Relaxed crystal structures

RbMo3Se3 (P63/m), relaxed in r2SCAN:
{"group": "P6_3/m", "cell": {"a": 9.428, "c": 4.493}, "sites": [["Rb", "2c", "1/3", "2/3", 0.25], ["Mo", "6h", 0.0274, 0.1732, 0.25], ["Se", "6h", 0.3468, 0.2908, 0.25]]}

BaMo3Se3 (P63/m), relaxed in r2SCAN:
{"group": "P6_3/m", "cell": {"a": 9.038, "c": 4.498}, "sites": [["Ba", "2c", "1/3", "2/3", 0.25], ["Mo", "6h", 0.0353, 0.183, 0.25], ["Se", "6h", 0.3725, 0.3006, 0.25]]}

RbMo3As3 (P63/m), relaxed in r2SCAN:
{"group": "P6_3/m", "cell": {"a": 9.597, "c": 4.401}, "sites": [["Rb", "2c", "1/3", "2/3", 0.25], ["Mo", "6h", 0.0339, 0.1839, 0.25], ["As", "6h", 0.3418, 0.2802, 0.25]]}

BaMo3Sb3 (P63/m), relaxed in r2SCAN:
{"group": "P6_3/m", "cell": {"a": 9.699, "c": 4.576}, "sites": [["Ba", "2c", "1/3", "2/3", 0.25], ["Mo", "6h", 0.0402, 0.1766, 0.25], ["Sb", "6h", 0.3699, 0.2919, 0.25]]}

RaMo3Sb3 (P63/m), relaxed in r2SCAN:
{"group": "P6_3/m", "cell": {"a": 9.873, "c": 4.586}, "sites": [["Ra", "2c", "1/3", "2/3", 0.25], ["Mo", "6h", 0.0365, 0.1724, 0.25], ["Sb", "6h", 0.3615, 0.2899, 0.25]]}

BaMo3Bi3 (P63/m), relaxed in r2SCAN:
{"group": "P6_3/m", "cell": {"a": 9.869, "c": 4.632}, "sites": [["Ba", "2c", "1/3", "2/3", 0.25], ["Mo", "6h", 0.0363, 0.1683, 0.25], ["Bi", "6h", 0.3745, 0.3013, 0.25]]}
